Relaxed structures from a DFT study of interstitial H in amorphous In-Ga-Zn oxide (In:Ga:Zn = 3:1:1)

They can include metastable forms and reference structures, such as a clean host or a free molecule. Learned potentials proposed many of the starting structures, and made any amorphous part.

A periodic cell (Ga14HIn42O98Zn14, charge +1), relaxed in r2SCAN:
169
Lattice="13.011 0 0 0 13.011 0 0 0 13.011" pbc="T T T"
Zn 1.034 8.199 0.122
O 5.115 9.789 0.186
In 6.138 0.88 0.443
In 1.336 2.919 0.474
O 12.537 9.461 0.465
In 8.824 11.383 0.704
O 2.534 4.725 0.766
In 11.143 3.34 0.859
Zn 6.591 8.732 0.934
Ga 3.611 10.785 0.86
O 12.819 0.298 1.014
In 4.319 3.604 1.071
O 6.189 5.128 1.133
In 0.268 11.314 1.218
In 7.575 3.523 1.301
Zn 10.922 8.82 1.331
O 10.048 1.609 1.483
O 9.467 4.562 1.541
O 2.245 11.863 1.512
O 4.839 12.386 1.558
O 8.061 9.687 1.735
O 7.673 12.877 1.699
O 5.795 2.397 1.812
O 10.652 11.367 1.784
O 12.908 3.146 1.921
O 1.272 7.578 1.922
O 2.668 2.23 2.045
Zn 11.291 0.285 2.132
In 2.201 5.892 2.542
O 3.426 9.656 2.52
O 5.95 7.771 2.605
In 3.192 0.287 2.687
Ga 5.795 5.946 2.776
Zn 8.819 1.224 2.902
O 4.111 5.084 2.936
O 10.482 8.746 3.171
O 0.072 10.501 3.163
In 6.26 12.232 3.182
O 7.968 3.124 3.273
In 1.611 9.041 3.447
Ga 4.849 9.03 3.426
In 1.093 2.581 3.627
In 8.177 8.878 3.719
In 10.917 10.734 3.79
In 9.686 4.297 3.862
O 1.508 4.563 3.939
O 11.466 5.336 3.878
O 6.137 10.285 3.918
O 8.762 6.704 4.005
O 11.722 12.798 4.022
Zn 10.692 7.1 4.116
O 4.685 0.212 4.208
O 1.658 0.512 4.238
O 7.718 0.355 4.377
O 9.944 2.186 4.509
O 6.154 5.349 4.468
O 1.768 7.219 4.58
O 8.984 10.675 4.588
In 0.505 11.841 4.886
In 4.364 4.308 4.959
In 0.205 5.727 5.055
O 4.396 8.564 5.14
In 7.714 2.342 5.202
O 3.153 2.575 5.272
O 1.512 10.053 5.362
O 0.007 2.495 5.531
In 11.319 1.109 5.617
Ga 8.301 12.041 5.58
Ga 4.485 1.268 5.661
In 7.602 6.229 5.735
O 11.951 7.378 5.693
O 7.387 8.43 5.746
O 8.586 4.266 5.762
O 11.729 10.661 5.864
O 5.718 2.653 5.984
In 5.724 9.857 6.132
In 3.009 7.576 6.311
In 1.693 1.368 6.405
In 0.003 9.061 6.443
O 6.705 11.733 6.409
O 3.651 5.52 6.463
O 9.798 12.685 6.508
O 0.157 12.981 6.764
O 0.696 5.203 7
O 3.567 0.493 7.109
O 10.944 4.778 7.086
O 8.087 2.072 7.283
Ga 9.484 3.664 7.312
Ga 10.637 11.035 7.347
O 9.007 6.764 7.374
O 10.822 2.198 7.483
In 12.548 3.535 7.491
O 6.547 5.437 7.463
In 11.109 6.745 7.542
O 1.392 8.047 7.563
O 4.048 10.352 7.589
In 8.297 8.667 7.787
In 2.497 4.598 7.919
O 11.331 9.008 7.886
In 6.482 3.357 7.974
O 1.513 2.699 8.09
O 4.289 7.542 8.052
O 9.023 10.525 8.074
O 6.422 9.479 8.171
Zn 6.865 11.424 8.319
Ga 3.663 12.015 8.291
In 9.474 0.809 8.372
Ga 5.063 5.948 8.483
Zn 0.056 12.616 8.742
O 4.511 4.11 8.791
O 8.54 4.051 8.889
Ga 4.654 9.13 8.944
O 11.087 12.082 8.852
H 3.465 1.688 9.063
O 1.997 12.031 9.168
O 8.019 12.642 9.311
In 8.055 5.971 9.374
O 5.237 12.194 9.35
O 11.974 6.892 9.524
O 12.408 3.76 9.626
O 2.344 5.784 9.626
In 1.452 7.704 9.607
Ga 11.587 8.728 9.677
O 8.866 7.819 9.756
O 3.343 1.872 10.01
O 6.353 2.491 9.951
O 6.089 6.321 9.975
Zn 6.477 0.582 10.075
O 12.762 0.931 10.149
O 3.01 9.036 10.128
In 1.203 2.442 10.201
O 9.506 1.756 10.311
O 0.22 9.398 10.252
Zn 11.28 2.388 10.354
In 9.436 11.503 10.367
Ga 4.727 2.993 10.722
O 5.43 9.209 10.653
Zn 8.183 3.154 10.832
O 10.521 9.722 10.808
In 1.943 10.776 10.882
In 12.586 5.385 10.998
O 8.08 5.047 11.511
In 5.771 11.05 11.478
O 1.2 4.008 11.613
In 8.712 8.608 11.635
O 0.979 6.89 11.678
O 4.573 4.436 11.833
In 2.717 5.575 11.755
Zn 12.053 10.278 11.796
O 7.977 10.514 11.793
O 6.632 12.834 11.82
Zn 3.289 0.523 11.929
Ga 4.007 8.736 11.857
O 0.305 11.709 11.928
O 3.664 11.704 11.913
In 6.046 6.011 12.045
Ga 12.812 0.515 12.138
O 1.548 1.355 12.111
O 10.018 12.347 12.186
O 11.597 2.006 12.265
Zn 9.576 1.192 12.442
O 4.512 1.935 12.383
O 11.173 4.897 12.405
O 4.15 7.007 12.365
O 7.901 2.284 12.669
O 2.461 9.534 12.712
O 7.426 7.396 12.792
In 9.393 5.92 12.937
O 10.194 7.8 12.903

A periodic cell (Ga14HIn42O98Zn14, charge +1), relaxed in HSE06:
169
Lattice="13.011 0 0 0 13.011 0 0 0 13.011" pbc="T T T"
Zn 1.046 8.185 0.116
O 5.11 9.783 0.192
In 6.157 0.873 0.466
In 1.36 2.943 0.48
O 12.554 9.465 0.459
In 8.814 11.362 0.715
In 11.152 3.307 0.835
O 2.566 4.726 0.766
Ga 3.612 10.774 0.857
O 12.806 0.252 0.991
Zn 6.589 8.711 0.951
In 4.33 3.611 1.117
O 6.189 5.123 1.145
In 0.31 11.302 1.196
In 7.587 3.534 1.312
Zn 10.944 8.802 1.33
O 2.269 11.91 1.449
O 10.06 1.599 1.5
O 9.489 4.538 1.526
O 4.846 12.402 1.57
O 7.663 12.854 1.71
O 5.819 2.409 1.806
O 8.05 9.682 1.753
O 10.618 11.363 1.803
O 12.908 3.101 1.897
O 1.321 7.582 1.92
Zn 11.296 0.254 2.125
O 2.672 2.234 2.053
In 2.211 5.89 2.541
O 3.405 9.711 2.546
O 5.847 7.768 2.578
In 3.19 0.291 2.687
Ga 5.778 5.953 2.775
Zn 8.801 1.193 2.891
O 4.104 5.071 2.96
O 0.108 10.529 3.142
O 10.555 8.755 3.174
In 6.243 12.235 3.196
O 8.005 3.099 3.271
Ga 4.828 9.054 3.434
In 1.603 9.043 3.45
In 1.09 2.584 3.625
In 8.175 8.931 3.746
In 10.941 10.728 3.789
In 9.763 4.168 3.87
O 1.42 4.58 3.876
O 11.425 5.332 3.918
O 6.135 10.29 3.916
O 8.711 6.849 4.009
O 11.733 12.784 4.037
Zn 10.649 7.098 4.126
O 4.676 0.231 4.2
O 1.659 0.52 4.229
O 7.701 0.355 4.388
O 9.95 2.129 4.53
O 6.173 5.357 4.454
O 1.747 7.234 4.58
O 9.01 10.687 4.592
In 0.512 11.847 4.889
In 4.406 4.319 4.984
In 0.198 5.746 5.053
O 4.369 8.607 5.148
In 7.717 2.343 5.205
O 3.153 2.605 5.271
O 1.475 10.05 5.359
O 0.003 2.489 5.526
In 11.338 1.083 5.639
Ga 4.469 1.289 5.648
Ga 8.306 12.043 5.578
O 8.627 4.272 5.73
In 7.621 6.247 5.716
O 11.94 7.367 5.708
O 7.36 8.455 5.783
O 11.726 10.657 5.878
O 5.723 2.657 5.966
In 5.72 9.856 6.147
In 2.998 7.591 6.302
In 1.69 1.391 6.4
O 3.605 5.547 6.403
In 13.002 9.051 6.444
O 6.719 11.711 6.405
O 9.789 12.684 6.524
O 0.167 12.995 6.753
O 0.692 5.177 6.971
O 3.551 0.498 7.078
O 10.934 4.779 7.17
O 8.074 2.096 7.28
Ga 9.471 3.668 7.315
O 6.559 5.451 7.419
O 9.002 6.788 7.374
Ga 10.636 11.036 7.357
O 10.815 2.197 7.478
In 12.544 3.539 7.499
In 11.093 6.754 7.55
O 1.389 8.045 7.558
O 4.053 10.37 7.593
In 8.271 8.675 7.799
In 2.501 4.613 7.89
O 11.349 8.995 7.895
In 6.463 3.38 7.977
O 4.285 7.546 8.046
O 1.515 2.714 8.083
O 9.044 10.504 8.103
O 6.413 9.492 8.189
Zn 6.844 11.438 8.319
Ga 3.661 12.037 8.282
In 9.459 0.817 8.369
Ga 5.086 5.962 8.45
O 4.513 4.151 8.681
Zn 0.064 12.618 8.741
O 8.501 4.061 8.876
Ga 4.641 9.14 8.938
O 11.09 12.084 8.855
H 3.487 1.815 9.069
O 2 12.015 9.159
O 5.232 12.224 9.325
O 8.032 12.635 9.314
In 8.064 5.976 9.371
O 11.953 6.879 9.534
O 12.43 3.75 9.635
O 2.31 5.765 9.613
In 1.462 7.696 9.597
Ga 11.595 8.717 9.681
O 8.839 7.819 9.762
O 3.343 1.948 10.015
O 6.33 2.49 9.956
O 6.103 6.285 9.959
Zn 6.483 0.571 10.077
O 12.798 0.941 10.15
O 3.001 9.027 10.122
In 1.216 2.459 10.2
O 9.506 1.776 10.288
Zn 11.295 2.365 10.347
O 0.229 9.374 10.255
In 9.433 11.475 10.361
O 5.403 9.237 10.65
Ga 4.75 2.919 10.829
Zn 8.178 3.156 10.833
O 10.529 9.708 10.812
In 1.956 10.767 10.864
In 12.604 5.38 10.988
O 8.103 5.054 11.514
In 5.775 11.042 11.506
O 1.212 4.008 11.622
In 8.705 8.591 11.642
In 2.731 5.559 11.732
O 0.992 6.872 11.671
O 4.589 4.417 11.841
Zn 12.076 10.27 11.783
O 7.973 10.491 11.799
O 6.599 12.833 11.83
Ga 4.005 8.733 11.852
O 0.326 11.706 11.901
O 3.667 11.685 11.902
Zn 3.251 0.485 12.042
In 6.052 6.004 12.03
Ga 12.83 0.512 12.131
O 1.546 1.375 12.128
O 9.965 12.327 12.183
O 11.575 1.969 12.257
O 4.156 6.993 12.31
Zn 9.572 1.178 12.44
O 4.499 1.897 12.437
O 11.209 4.883 12.406
O 7.902 2.289 12.684
O 2.469 9.527 12.707
O 7.4 7.398 12.773
In 9.432 5.89 12.926
O 10.167 7.782 12.92

A periodic cell (Ga14HIn42O98Zn14, charge +1), relaxed in r2SCAN:
169
Lattice="13.011 0 0 0 13.011 0 0 0 13.011" pbc="T T T"
Zn 1.074 8.19 0.122
O 5.123 9.786 0.192
In 6.128 0.846 0.48
In 1.348 2.895 0.462
O 12.57 9.428 0.464
O 2.573 4.687 0.744
In 8.84 11.354 0.806
In 11.16 3.353 0.877
O 12.858 0.275 1.008
In 4.351 3.532 1.005
Zn 6.598 8.68 0.951
O 6.202 5.086 1.101
Ga 3.706 10.588 1.139
In 0.315 11.295 1.185
In 7.586 3.477 1.334
Zn 10.943 8.796 1.329
O 2.342 11.836 1.357
O 10.076 1.616 1.546
O 9.461 4.556 1.549
O 4.891 12.242 1.616
O 8.066 9.627 1.744
O 7.681 12.864 1.73
O 10.711 11.327 1.769
O 5.812 2.358 1.868
O 12.929 3.132 1.917
O 1.317 7.542 1.913
O 2.682 2.2 2.03
Zn 11.336 0.279 2.128
In 2.211 5.829 2.518
In 3.24 0.272 2.639
O 5.9 7.704 2.567
Ga 5.788 5.876 2.749
O 3.423 9.556 2.659
O 4.112 5.034 2.933
Zn 8.86 1.173 2.969
O 0.137 10.505 3.129
O 10.545 8.735 3.174
O 7.987 3.086 3.3
In 6.332 12.196 3.277
Ga 4.88 8.908 3.519
In 1.548 8.963 3.487
In 1.127 2.543 3.616
In 8.197 8.867 3.742
In 10.937 10.736 3.779
In 9.706 4.246 3.883
O 1.503 4.536 3.929
O 11.464 5.323 3.868
O 6.126 10.218 3.935
O 8.768 6.73 4.009
O 11.76 12.784 4.003
Zn 10.7 7.084 4.114
O 4.726 0.234 4.158
O 1.694 0.466 4.189
O 6.164 5.32 4.449
O 8.947 10.733 4.419
O 7.79 0.286 4.453
O 9.977 2.184 4.527
O 1.741 7.174 4.607
In 0.539 11.826 4.874
In 4.374 4.28 4.955
In 0.191 5.678 5.06
In 7.723 2.274 5.22
O 4.392 8.493 5.216
O 3.157 2.556 5.255
O 1.508 10.017 5.371
O 0.03 2.48 5.505
In 11.353 1.099 5.611
Ga 4.491 1.243 5.636
In 7.605 6.204 5.716
O 11.946 7.367 5.707
O 7.333 8.393 5.733
Ga 8.339 11.874 5.727
O 8.576 4.237 5.768
O 11.764 10.656 5.822
O 5.72 2.63 5.99
In 5.691 9.852 6.152
In 2.965 7.518 6.343
In 1.702 1.358 6.408
O 6.593 11.772 6.367
O 3.662 5.492 6.47
In 12.998 9.053 6.454
O 9.868 12.742 6.472
O 0.137 12.976 6.749
O 3.525 0.383 6.973
O 10.952 4.77 7.019
O 0.709 5.211 7.009
O 8.087 2.057 7.303
Ga 9.501 3.646 7.309
O 8.899 10.57 7.318
Ga 10.665 11.028 7.298
O 9.013 6.768 7.37
O 10.831 2.199 7.503
In 12.547 3.537 7.491
O 6.568 5.447 7.451
In 11.107 6.723 7.536
O 1.363 8.054 7.589
O 4.038 10.373 7.618
In 8.29 8.687 7.719
In 2.518 4.545 7.924
O 11.264 9.077 7.888
O 1.46 2.699 8.046
In 6.501 3.365 7.953
O 4.254 7.547 8.081
O 6.423 9.491 8.198
In 9.463 0.771 8.338
Zn 6.719 11.461 8.287
Ga 3.619 12.06 8.28
Ga 5.103 5.986 8.471
Zn 0.011 12.654 8.714
O 4.554 4.172 8.783
O 8.576 4.066 8.887
Ga 4.621 9.148 8.943
O 10.992 12.024 8.868
O 1.934 12.012 9.111
O 8.009 12.525 9.282
In 8.098 6 9.361
O 5.173 12.221 9.38
O 11.93 6.908 9.519
O 12.372 3.761 9.628
O 2.293 5.741 9.621
In 1.405 7.661 9.614
O 8.887 7.903 9.708
Ga 11.506 8.742 9.67
O 6.363 2.5 9.923
O 3.294 2.02 10.02
O 6.137 6.396 9.951
Zn 6.452 0.593 10.05
O 12.743 0.934 10.133
O 2.954 9.03 10.133
In 1.232 2.453 10.177
O 9.486 1.675 10.291
Zn 11.258 2.361 10.338
O 0.159 9.369 10.253
In 9.444 11.655 10.522
Ga 4.678 3.087 10.556
O 5.369 9.264 10.661
Zn 8.181 3.133 10.816
O 10.472 9.791 10.8
In 1.828 10.745 10.785
In 12.572 5.369 11.003
Zn 3.343 0.807 11.533
O 8.102 5.058 11.473
In 5.855 11.02 11.53
O 1.153 4.018 11.631
In 8.717 8.622 11.625
In 2.709 5.548 11.745
O 0.976 6.892 11.677
O 4.584 4.457 11.773
Ga 3.961 8.739 11.844
Zn 12.024 10.231 11.821
O 3.45 11.921 11.794
O 6.589 12.845 11.804
O 7.99 10.532 11.859
O 0.259 11.69 11.906
In 6.047 5.999 12.012
Ga 12.808 0.52 12.128
O 1.513 1.348 12.105
O 11.557 1.993 12.271
O 4.141 7.014 12.337
O 10.023 12.387 12.324
O 4.595 1.962 12.44
O 11.172 4.911 12.43
Zn 9.587 1.235 12.533
O 7.919 2.285 12.671
O 2.501 9.58 12.742
H 2.977 11.979 12.661
O 7.422 7.396 12.756
In 9.381 5.913 12.941
O 10.193 7.803 12.886

A periodic cell (Ga14HIn42O98Zn14, charge +1), relaxed in HSE06:
169
Lattice="13.011 0 0 0 13.011 0 0 0 13.011" pbc="T T T"
Zn 1.098 8.181 0.119
O 5.121 9.789 0.199
In 1.397 2.894 0.473
O 12.587 9.426 0.458
In 6.093 0.831 0.56
In 11.172 3.325 0.839
O 2.628 4.666 0.753
In 8.829 11.338 0.825
O 12.852 0.237 0.99
Zn 6.598 8.649 0.957
O 6.174 5.059 1.099
In 4.355 3.477 1.151
Ga 3.713 10.6 1.151
In 0.347 11.283 1.169
In 7.6 3.485 1.341
Zn 10.968 8.755 1.318
O 2.353 11.851 1.347
O 9.482 4.536 1.505
O 10.09 1.604 1.555
O 8.063 9.611 1.749
O 4.88 12.215 1.683
O 7.655 12.831 1.746
O 10.682 11.338 1.789
O 12.929 3.104 1.879
O 1.366 7.535 1.916
O 5.894 2.365 1.964
Zn 11.348 0.254 2.127
O 2.64 2.207 2.12
In 2.213 5.808 2.506
O 5.817 7.694 2.54
In 3.223 0.272 2.654
Ga 5.767 5.875 2.733
O 3.415 9.586 2.677
Zn 8.843 1.134 2.941
O 4.099 5.022 2.98
O 0.176 10.523 3.116
O 10.64 8.74 3.164
O 8.071 3.071 3.291
In 6.309 12.201 3.323
Ga 4.869 8.922 3.522
In 1.55 8.967 3.484
In 1.087 2.557 3.622
In 8.172 8.922 3.765
In 10.97 10.723 3.775
In 9.799 4.129 3.893
O 1.41 4.561 3.882
O 11.429 5.332 3.895
O 6.142 10.207 3.934
O 8.728 6.87 4.006
O 11.781 12.766 4.018
Zn 10.659 7.095 4.12
O 4.71 0.261 4.17
O 1.699 0.475 4.22
O 6.194 5.324 4.418
O 8.988 10.726 4.437
O 7.791 0.272 4.457
O 10.004 2.123 4.553
O 1.709 7.206 4.63
In 0.553 11.825 4.882
In 4.434 4.308 5.001
In 0.174 5.717 5.053
In 7.752 2.263 5.197
O 4.375 8.531 5.218
O 3.176 2.617 5.305
O 1.484 10.009 5.373
O 0.027 2.474 5.508
In 11.376 1.057 5.64
Ga 4.482 1.28 5.638
O 8.622 4.241 5.734
In 7.634 6.217 5.682
O 11.921 7.364 5.73
Ga 8.359 11.859 5.736
O 7.299 8.403 5.771
O 11.773 10.653 5.835
O 5.758 2.634 5.967
In 5.691 9.847 6.17
In 2.951 7.571 6.339
In 1.704 1.381 6.404
O 6.612 11.747 6.354
O 3.647 5.546 6.45
In 12.989 9.04 6.453
O 9.87 12.731 6.496
O 0.149 12.991 6.748
O 3.517 0.409 6.967
O 0.679 5.197 6.975
O 10.954 4.771 7.08
O 8.121 2.06 7.269
Ga 9.514 3.636 7.294
O 8.911 10.55 7.326
Ga 10.669 11.011 7.312
O 6.545 5.44 7.353
O 9.001 6.783 7.377
O 10.843 2.191 7.507
In 12.545 3.53 7.502
In 11.085 6.728 7.55
O 1.352 8.047 7.599
O 4.039 10.387 7.611
In 8.258 8.69 7.728
In 6.565 3.387 7.897
In 2.474 4.592 7.869
O 11.287 9.079 7.902
O 1.474 2.723 8.049
O 4.252 7.576 8.074
O 6.415 9.513 8.216
In 9.46 0.768 8.345
Zn 6.712 11.486 8.284
Ga 3.615 12.075 8.262
Ga 5.111 6.008 8.376
O 4.537 4.185 8.641
Zn 0.021 12.657 8.713
O 8.538 4.082 8.838
Ga 4.618 9.176 8.945
O 10.983 12.015 8.88
O 1.933 11.993 9.091
O 5.167 12.255 9.334
O 8.012 12.53 9.308
In 8.108 6.002 9.366
O 11.895 6.898 9.53
O 12.402 3.757 9.636
O 2.294 5.727 9.605
In 1.448 7.663 9.621
O 8.825 7.909 9.713
Ga 11.536 8.737 9.675
O 6.334 2.521 9.857
O 6.128 6.294 9.898
Zn 6.415 0.605 10.06
O 12.768 0.945 10.125
O 3.309 2.047 10.078
O 2.959 9.044 10.134
In 1.241 2.467 10.183
O 9.479 1.714 10.259
Zn 11.27 2.349 10.332
Ga 4.647 3.238 10.301
O 0.183 9.348 10.265
In 9.444 11.625 10.518
O 5.355 9.298 10.665
Zn 8.155 3.127 10.814
O 10.478 9.769 10.802
In 1.844 10.759 10.777
In 12.603 5.368 10.993
O 8.124 5.065 11.449
Zn 3.367 0.862 11.607
O 1.171 4.023 11.643
In 8.697 8.61 11.629
In 5.869 11.017 11.568
O 4.599 4.401 11.693
In 2.735 5.514 11.739
O 1.008 6.875 11.666
Ga 3.968 8.741 11.848
Zn 12.042 10.222 11.812
O 3.426 11.942 11.781
O 6.475 12.878 11.828
O 7.983 10.521 11.861
O 0.265 11.688 11.883
In 6.037 5.962 11.981
Ga 12.817 0.519 12.124
O 1.492 1.373 12.106
O 11.528 1.955 12.258
O 4.15 6.995 12.275
O 9.958 12.373 12.322
O 11.207 4.898 12.411
Zn 9.565 1.224 12.538
H 2.965 11.987 12.648
O 7.91 2.296 12.676
O 7.376 7.388 12.714
O 2.517 9.577 12.744
O 4.431 1.86 12.8
In 9.417 5.878 12.908
O 10.154 7.783 12.891

A periodic cell (Ga14HIn42O98Zn14, charge -1), relaxed in r2SCAN:
169
Lattice="13.011 0 0 0 13.011 0 0 0 13.011" pbc="T T T"
O 5.044 9.688 0.035
Zn 0.829 8.177 0.087
O 10.072 7.746 0.159
In 6.11 0.708 0.435
In 1.402 2.923 0.421
O 12.448 9.502 0.482
O 2.577 4.701 0.755
Zn 6.595 8.641 0.846
Ga 3.685 10.908 0.801
In 8.684 11.254 0.774
In 11.161 3.281 0.86
O 12.811 0.238 1.002
In 4.372 3.541 1.101
In 7.611 3.483 1.097
O 6.078 5.068 1.197
In 0.406 11.272 1.169
Zn 10.941 8.759 1.441
O 10.029 1.556 1.47
O 9.526 4.502 1.5
O 2.297 11.91 1.533
O 4.874 12.297 1.602
O 5.907 2.326 1.745
O 10.603 11.314 1.66
O 7.672 12.836 1.719
O 7.893 9.624 1.828
O 12.95 3.11 1.855
O 1.217 7.581 1.903
O 2.709 2.265 2.047
Zn 11.279 0.234 2.086
O 3.415 9.64 2.417
In 2.174 5.899 2.494
O 5.882 7.745 2.564
In 3.218 0.329 2.683
Ga 5.742 5.929 2.797
Zn 8.796 1.298 2.917
O 4.051 5.1 3.006
O 0.073 10.532 3.12
O 7.909 3.216 3.214
O 10.456 8.783 3.281
In 6.345 12.274 3.281
Ga 4.827 9.039 3.356
In 1.619 9.069 3.421
In 1.089 2.631 3.589
In 10.868 10.797 3.733
In 9.61 4.412 3.783
In 8.148 8.907 3.753
O 1.422 4.621 3.897
O 6.02 10.337 3.936
O 11.435 5.405 3.965
O 11.678 12.832 3.969
O 4.723 0.332 4.139
O 8.769 6.71 4.084
O 1.606 0.577 4.173
Zn 10.687 7.16 4.249
O 8.836 10.895 4.245
O 7.771 0.436 4.421
O 9.946 2.326 4.433
O 6.141 5.382 4.5
O 1.712 7.288 4.609
In 0.473 11.89 4.829
In 4.371 4.332 4.993
In 0.192 5.785 5.091
O 4.321 8.63 5.078
In 7.708 2.419 5.19
O 3.116 2.643 5.263
O 1.536 10.139 5.328
In 11.285 1.222 5.543
O 12.971 2.591 5.494
Ga 4.432 1.309 5.628
O 7.252 8.451 5.697
O 11.776 10.654 5.745
Ga 8.348 11.98 5.662
O 8.591 4.329 5.812
In 7.572 6.266 5.776
O 11.936 7.431 5.825
O 5.686 2.667 6.014
In 5.559 10.023 6.054
In 3.057 7.595 6.304
O 6.57 11.924 6.295
In 1.583 1.446 6.353
In 0.081 9.105 6.448
O 9.883 12.857 6.406
O 3.65 5.57 6.461
O 0.06 0.017 6.719
O 3.326 0.352 6.786
O 0.725 5.227 7.018
O 8.97 10.641 6.992
Ga 10.722 11.026 7.232
O 8.09 2.118 7.296
O 10.859 4.913 7.313
Ga 9.449 3.693 7.383
O 10.81 2.28 7.492
In 12.499 3.634 7.533
O 6.589 5.512 7.517
O 8.98 7.025 7.54
O 1.489 8.095 7.549
In 8.128 8.934 7.637
O 3.849 10.365 7.559
In 11.097 6.898 7.699
In 2.549 4.564 7.906
In 6.463 3.35 8.043
O 11.438 9.219 7.983
O 1.471 2.738 8.053
O 4.407 7.647 8.059
O 6.277 9.806 8.065
Ga 3.295 12.026 8.076
Zn 6.55 11.813 8.232
In 9.501 0.751 8.31
Ga 5.086 6.014 8.561
O 4.569 4.17 8.734
Zn 12.934 12.627 8.706
O 10.945 12.001 8.814
Ga 4.652 9.296 8.95
O 8.461 4.087 8.97
O 4.867 12.58 8.985
O 1.793 12.01 9.131
H 4.705 0.481 9.287
In 8.097 6.101 9.261
O 8.022 12.529 9.266
O 12.214 7.046 9.503
O 12.372 3.767 9.647
O 2.546 5.826 9.584
In 1.614 7.692 9.58
O 8.539 9.271 9.611
Ga 11.864 8.917 9.783
O 6.375 2.41 9.999
O 6.182 6.393 10.033
O 12.755 0.959 10.105
O 3.391 1.769 10.069
In 1.346 2.347 10.149
O 0.554 9.417 10.107
O 9.441 1.712 10.236
Zn 11.269 2.354 10.332
O 3.281 8.989 10.296
In 9.277 11.143 10.289
Zn 7.326 0.78 10.641
O 9.474 6.581 10.684
Ga 4.724 2.817 10.793
Zn 8.21 3.216 10.816
In 12.586 5.408 10.944
In 1.861 10.813 10.937
O 10.729 9.651 10.978
In 5.879 10.688 11.191
O 1.246 3.974 11.531
In 8.868 8.438 11.54
Zn 3.335 0.531 11.725
In 2.746 5.497 11.725
O 1.026 6.856 11.665
O 4.587 4.366 11.78
O 6.377 12.604 11.75
O 0.162 11.701 11.904
O 3.538 11.688 11.926
O 7.966 10.323 12.018
Ga 12.832 0.52 12.125
O 1.532 1.319 12.123
O 7.847 4.576 12.144
In 6.046 5.902 12.106
Ga 3.758 8.656 12.114
O 9.979 12.153 12.072
O 11.503 1.9 12.243
Zn 11.465 10.804 12.32
O 11.31 4.821 12.428
O 4.13 6.936 12.416
Zn 9.656 1.017 12.495
O 4.517 1.875 12.503
O 7.883 1.882 12.544
O 7.346 7.395 12.638
In 9.485 5.831 12.746
O 2.27 9.547 12.787
